Relaxed point defects in InAlO3 (P63/mmc)

Each is one defect in a periodic cell, named by the atoms that it adds and removes. Nearby atoms may have rearranged, and its site needn't be the most stable one. Unless it was free, the lattice is the bulk crystal's, which may come from another functional.

One interstitial Fe atom (Al18FeIn18O54, charge +4, atomic moments summing to 1.9 μB), loosely relaxed in HSE06:
91
Lattice="9.7531 0 0 4.8765 8.4464 0 0 0 11.8731" pbc="T T T"
In 6.492 5.587 0.001
In 9.744 5.63 0.049
In 12.993 5.63 0.047
In 11.368 8.445 0.071
O 6.488 7.75 1.016
O 3.05 1.739 1.067
O 9.93 1.737 1.063
O 6.491 1.904 1.108
O 11.367 4.583 1.117
O 4.88 4.683 1.11
O 8.102 4.683 1.111
O 9.643 7.561 1.077
O 13.09 7.559 1.076
Fe 1.613 0.86 1.811
O 4.847 2.806 2.945
O 8.132 2.807 2.946
Al 11.367 4.8 2.929
O 6.49 5.664 2.938
O 9.741 5.656 2.929
O 12.992 5.655 2.929
Al 9.759 7.503 2.922
Al 12.978 7.503 2.922
O 11.367 8.434 2.911
O 0.182 0.073 2.97
O 3.039 0.074 2.97
Al 6.49 1.873 2.978
O 1.612 2.436 2.954
Al 4.86 4.698 2.981
Al 8.122 4.699 2.981
Al 3.356 1.906 3.233
Al 9.622 1.906 3.235
Al 6.489 7.376 3.328
O 11.367 4.582 4.739
O 6.491 1.884 4.831
O 4.882 4.696 4.836
O 8.101 4.697 4.837
O 9.669 7.556 4.769
O 13.065 7.555 4.77
O 3.263 1.875 4.985
O 9.718 1.874 4.987
O 6.49 7.487 5.05
In 9.747 5.631 5.87
In 12.99 5.631 5.869
In 11.368 8.441 5.879
In 4.886 2.829 6.01
In 8.097 2.829 6.012
In 11.368 2.83 6.053
In 6.492 5.601 6.067
In 8.148 8.438 6.08
In 14.588 8.437 6.082
O 11.369 6.56 6.939
O 4.909 0.926 7.037
O 8.075 0.926 7.037
O 6.492 3.739 7.046
O 3.239 3.795 7.027
O 9.746 3.796 7.027
O 4.817 6.547 7.044
O 8.167 6.549 7.044
O 1.617 0.94 7.084
Al 1.617 0.951 8.892
Al 4.919 0.952 8.886
Al 8.068 0.952 8.886
O 4.869 2.824 8.882
O 8.119 2.824 8.881
Al 3.264 3.784 8.889
Al 6.494 3.752 8.921
Al 9.722 3.784 8.888
O 6.495 5.625 8.863
O 9.772 5.641 8.935
O 12.969 5.641 8.936
Al 4.85 6.523 8.891
Al 8.137 6.523 8.891
Al 11.37 6.566 8.896
O 11.37 8.413 8.918
O 11.37 2.852 8.962
O 8.155 8.433 8.982
O 14.588 8.433 8.98
O 1.616 0.947 10.73
O 4.95 1.009 10.782
O 8.034 1.01 10.78
O 3.314 3.77 10.797
O 6.493 3.757 10.783
O 9.669 3.772 10.797
O 4.897 6.478 10.785
O 8.089 6.478 10.786
O 11.369 6.569 10.866
In 8.204 8.413 11.509
In 14.532 8.413 11.508
In 11.367 2.887 11.598
In 4.896 2.835 11.868
In 8.088 2.835 11.869

One interstitial Fe atom (Al18FeIn18O54, charge +3, atomic moments summing to 4.8 μB), loosely relaxed in HSE06:
91
Lattice="9.7531 0 0 4.8765 8.4464 0 0 0 11.8731" pbc="T T T"
In 4.904 2.831 0.005
In 8.102 2.83 0.011
In 6.503 5.604 0.006
In 6.507 0.001 0.051
In 3.252 5.633 0.059
In 9.756 5.632 0.054
O 3.187 1.838 1.046
O 9.819 1.838 1.031
O 6.502 7.586 1.046
O 6.5 1.89 1.103
O 11.378 4.595 1.061
O 4.89 4.685 1.102
O 8.116 4.687 1.102
O 9.676 7.554 1.062
O 13.087 7.557 1.061
Fe 1.619 0.944 1.559
Al 11.378 4.693 2.93
O 9.762 5.635 2.912
O 12.993 5.636 2.908
Al 9.754 7.507 2.931
Al 13.005 7.509 2.931
O 11.378 8.434 2.914
O 0.124 0.075 2.966
O 3.127 0.07 2.966
Al 6.502 1.869 2.977
O 1.62 2.661 2.964
O 4.874 2.813 2.957
O 8.13 2.812 2.951
Al 4.87 4.695 2.976
Al 8.134 4.695 2.977
O 6.502 5.632 2.957
Al 3.342 1.926 3.161
Al 9.66 1.928 3.175
Al 6.504 7.403 3.161
O 6.505 1.879 4.839
O 11.38 4.636 4.782
O 4.876 4.693 4.838
O 8.128 4.689 4.839
O 9.708 7.534 4.784
O 13.053 7.534 4.784
O 3.267 1.886 4.941
O 9.735 1.888 4.95
O 6.502 7.49 4.941
In 9.763 5.635 5.883
In 12.998 5.636 5.886
In 11.381 8.439 5.883
In 4.893 2.825 5.988
In 8.113 2.826 6.001
In 11.381 2.831 5.995
In 6.504 5.614 5.988
In 8.142 8.44 5.994
In 14.619 8.438 5.995
O 4.894 0.92 7.019
O 8.115 0.917 7.022
O 3.243 3.777 7.021
O 6.5 3.758 7.028
O 9.769 3.78 7.022
O 4.855 6.568 7.021
O 8.155 6.567 7.019
O 11.381 6.571 6.958
O 1.628 0.94 7.062
Al 1.631 0.94 8.883
Al 4.922 0.952 8.867
Al 8.086 0.955 8.868
O 4.887 2.821 8.863
O 8.124 2.823 8.854
Al 3.288 3.788 8.868
Al 6.504 3.757 8.91
Al 9.722 3.79 8.868
O 6.507 5.626 8.863
O 9.778 5.647 8.891
O 12.988 5.646 8.889
Al 4.87 6.526 8.868
Al 8.142 6.528 8.867
Al 11.382 6.572 8.882
O 11.381 8.425 8.891
O 11.383 2.835 8.995
O 8.146 8.44 8.989
O 14.62 8.441 8.995
O 1.632 0.938 10.802
O 4.962 1.001 10.756
O 8.043 1.007 10.752
O 3.351 3.799 10.756
O 6.505 3.756 10.778
O 9.655 3.8 10.753
O 4.89 6.465 10.755
O 8.119 6.467 10.755
O 11.383 6.57 10.828
In 11.378 2.95 11.504
In 8.246 8.38 11.518
In 14.512 8.382 11.505

One interstitial Fe atom (Al18FeIn18O54, charge +2, atomic moments summing to 3.9 μB), loosely relaxed in HSE06:
91
Lattice="9.7531 0 0 4.8765 8.4464 0 0 0 11.8731" pbc="T T T"
In 6.507 0.001 0.039
In 4.887 2.823 0.029
In 8.105 2.828 0.01
In 3.254 5.636 0.04
In 6.501 5.607 0.008
In 9.754 5.634 0.063
O 3.201 1.848 1.074
O 6.497 1.882 1.109
O 9.753 1.907 1.091
O 11.387 4.636 1.07
O 4.879 4.686 1.109
O 8.115 4.686 1.11
O 6.528 7.493 1.091
O 9.708 7.545 1.071
O 13.069 7.546 1.082
Fe 1.615 0.932 1.645
O 9.756 5.633 2.93
O 12.996 5.64 2.943
O 11.382 8.436 2.944
O 3.207 0.009 3.001
O 0.113 0.066 2.968
Al 6.489 1.867 2.988
O 1.612 2.775 3.002
O 4.867 2.81 2.967
O 8.092 2.828 2.993
Al 4.861 4.687 2.988
Al 8.127 4.693 2.988
Al 11.377 4.695 2.954
O 6.495 5.594 2.995
Al 9.753 7.506 2.954
Al 13.013 7.514 2.951
Al 3.316 1.915 3.132
Al 9.657 1.964 3.122
Al 6.529 7.382 3.121
O 11.378 4.679 4.825
O 9.739 7.515 4.825
O 13.05 7.535 4.808
O 3.257 1.881 4.926
O 6.488 1.877 4.857
O 9.731 1.89 4.922
O 4.868 4.68 4.856
O 8.137 4.698 4.86
O 6.503 7.484 4.92
In 9.764 5.639 5.929
In 13.002 5.641 5.908
In 11.383 8.441 5.907
In 4.882 2.819 6
In 8.11 2.825 5.984
In 11.377 2.836 5.977
In 6.5 5.614 5.982
In 8.142 8.435 5.978
In 14.626 8.443 5.989
O 1.633 0.945 7.049
O 4.886 0.92 7.031
O 8.118 0.928 7.027
O 3.239 3.773 7.031
O 6.502 3.757 7.04
O 9.759 3.767 7.031
O 4.863 6.567 7.027
O 8.14 6.569 7.031
O 11.393 6.579 6.997
Al 1.626 0.94 8.882
Al 4.908 0.948 8.886
Al 8.103 0.948 8.885
O 4.881 2.82 8.876
O 8.124 2.821 8.886
Al 3.274 3.778 8.886
Al 6.502 3.755 8.919
Al 9.732 3.781 8.884
O 6.503 5.627 8.888
O 9.775 5.645 8.891
O 12.997 5.641 8.911
Al 4.872 6.545 8.885
Al 8.139 6.54 8.884
Al 11.385 6.575 8.901
O 11.383 8.437 8.911
O 11.379 2.834 8.975
O 8.143 8.44 8.974
O 14.622 8.444 8.952
O 1.624 0.938 10.772
O 4.933 0.988 10.772
O 8.083 0.979 10.771
O 6.494 3.75 10.791
O 3.321 3.78 10.773
O 9.681 3.797 10.766
O 4.887 6.512 10.771
O 8.128 6.487 10.765
O 11.381 6.571 10.822
In 11.369 2.915 11.606
In 8.209 8.388 11.605
In 14.561 8.407 11.639

One interstitial Fe atom (Al18FeIn18O54, charge +1, atomic moments summing to 2.9 μB), relaxed in HSE06:
91
Lattice="9.7531 0 0 4.8765 8.4464 0 0 0 11.8731" pbc="T T T"
In 6.505 0.004 0.013
In 3.256 5.634 0.016
In 9.752 5.632 0.014
O 3.312 1.918 1.088
O 6.496 1.883 1.09
O 9.673 1.967 1.103
O 4.879 4.684 1.089
O 8.124 4.69 1.089
O 11.38 4.681 1.067
O 6.538 7.385 1.106
O 9.741 7.518 1.068
O 13.032 7.526 1.065
Fe 1.597 0.916 1.624
O 9.755 5.631 2.95
O 13.002 5.636 2.944
Al 13.01 7.511 2.948
O 11.383 8.441 2.944
O 0.027 0.013 2.959
O 3.241 0.003 2.973
Al 3.324 1.92 3.036
Al 6.496 1.871 2.972
Al 9.665 1.942 3.034
O 1.625 2.81 2.969
O 4.9 2.827 3
O 8.082 2.835 3.007
Al 4.87 4.686 2.971
Al 8.128 4.689 2.97
Al 11.38 4.699 2.951
O 6.498 5.573 3.01
Al 6.515 7.39 3.033
Al 9.759 7.505 2.951
O 11.382 4.689 4.83
O 9.751 7.514 4.829
O 13.019 7.517 4.824
O 3.257 1.881 4.867
O 6.498 1.862 4.855
O 9.74 1.888 4.863
O 4.859 4.695 4.855
O 8.144 4.699 4.856
O 6.505 7.488 4.862
In 0 -0.001 5.928
In 11.379 2.825 5.934
In 6.503 5.62 5.943
In 9.76 5.635 5.926
In 13.003 5.637 5.929
In 8.135 8.442 5.933
In 11.383 8.443 5.924
In 4.881 2.818 5.95
In 8.121 2.82 5.95
O 1.627 0.937 7.011
O 4.872 0.932 7.016
O 8.14 0.933 7.014
O 3.243 3.753 7.016
O 6.501 3.754 7.011
O 9.765 3.754 7.015
O 4.879 6.583 7.013
O 8.133 6.579 7.014
O 11.384 6.575 7.001
O 0.009 0.007 8.935
O 3.249 0.006 8.929
O 6.507 0.001 8.875
Al 1.63 0.943 8.871
Al 4.893 0.946 8.877
Al 8.117 0.947 8.875
O 1.629 2.81 8.925
O 4.884 2.82 8.876
O 8.125 2.822 8.872
Al 3.264 3.765 8.878
Al 6.503 3.756 8.886
Al 9.746 3.767 8.877
O 6.505 5.628 8.873
O 9.766 5.639 8.872
O 13.005 5.638 8.873
Al 4.878 6.558 8.874
Al 8.135 6.557 8.875
Al 11.384 6.574 8.893
O 1.632 0.944 10.809
O 4.913 0.957 10.757
O 8.096 0.963 10.758
O 3.283 3.779 10.756
O 6.5 3.752 10.761
O 9.722 3.779 10.752
O 4.88 6.531 10.757
O 8.134 6.528 10.751
O 11.384 6.574 10.784
In 11.377 2.898 11.724
In 8.194 8.404 11.719
In 14.57 8.412 11.707
In 6.503 5.6 11.848
In 4.893 2.825 11.855
In 8.102 2.832 11.854

One interstitial Fe atom (Al18FeIn18O54, atomic moments summing to 2.2 μB), loosely relaxed in HSE06:
91
Lattice="9.7531 0 0 4.8765 8.4464 0 0 0 11.8731" pbc="T T T"
In 6.502 0.004 0.041
In 3.253 5.631 0.031
In 6.503 5.608 0.004
In 9.751 5.632 0.027
O 6.501 1.888 1.111
O 4.881 4.687 1.11
O 8.125 4.689 1.11
O 11.378 4.682 1.083
O 9.738 7.514 1.084
O 13.019 7.515 1.083
O 3.376 1.943 1.163
O 9.627 1.949 1.166
O 6.507 7.37 1.164
Fe 1.622 0.94 1.578
O 0.016 0.008 2.991
O 3.232 0.009 2.99
O 6.501 -0.001 2.96
Al 6.501 1.879 2.993
O 1.625 2.794 2.98
O 8.075 2.845 3.05
Al 4.878 4.691 2.993
Al 8.125 4.692 2.992
Al 11.378 4.69 2.961
O 3.25 5.63 2.966
O 6.501 5.572 3.043
O 9.752 5.63 2.969
Al 9.751 7.509 2.962
Al 13.006 7.509 2.962
Al 3.345 1.931 3.054
Al 9.656 1.933 3.054
O 4.925 2.844 3.051
Al 6.502 7.397 3.055
O 11.379 4.681 4.841
O 9.749 7.515 4.842
O 13.007 7.513 4.842
O 3.259 1.885 4.881
O 6.503 1.854 4.876
O 9.743 1.887 4.88
O 4.861 4.706 4.877
O 8.142 4.705 4.876
O 6.503 7.492 4.882
In 4.885 2.822 5.948
In 9.759 5.635 5.926
In 12.998 5.635 5.932
In 8.135 8.444 5.949
In 11.38 8.441 5.943
In 14.623 8.444 5.945
In 8.12 2.822 5.952
In 11.379 2.825 5.959
In 6.503 5.623 5.964
O 1.626 0.938 7.032
O 4.874 0.94 7.024
O 8.133 0.939 7.024
O 3.252 3.757 7.024
O 6.502 3.752 7.028
O 9.755 3.759 7.023
O 4.873 6.576 7.024
O 8.135 6.574 7.024
O 11.378 6.567 7.017
Al 1.628 0.941 8.879
Al 4.894 0.942 8.886
Al 8.115 0.942 8.886
O 4.882 2.82 8.892
O 8.127 2.82 8.889
O 11.381 2.837 8.909
Al 3.262 3.769 8.885
Al 6.504 3.756 8.898
Al 9.746 3.769 8.885
O 6.505 5.63 8.882
O 9.762 5.637 8.89
O 13 5.637 8.888
Al 4.872 6.558 8.886
Al 8.136 6.558 8.885
Al 11.38 6.571 8.908
O 8.147 8.44 8.915
O 11.381 8.441 8.88
O 14.617 8.441 8.92
O 1.63 0.943 10.741
O 4.917 0.955 10.764
O 8.087 0.957 10.763
O 3.283 3.779 10.764
O 6.503 3.759 10.773
O 9.722 3.779 10.762
O 4.876 6.527 10.763
O 8.13 6.529 10.762
O 11.38 6.573 10.794
In 11.378 2.884 11.731
In 8.186 8.414 11.724
In 14.572 8.415 11.719
In 4.897 2.828 11.865
In 8.106 2.829 11.868
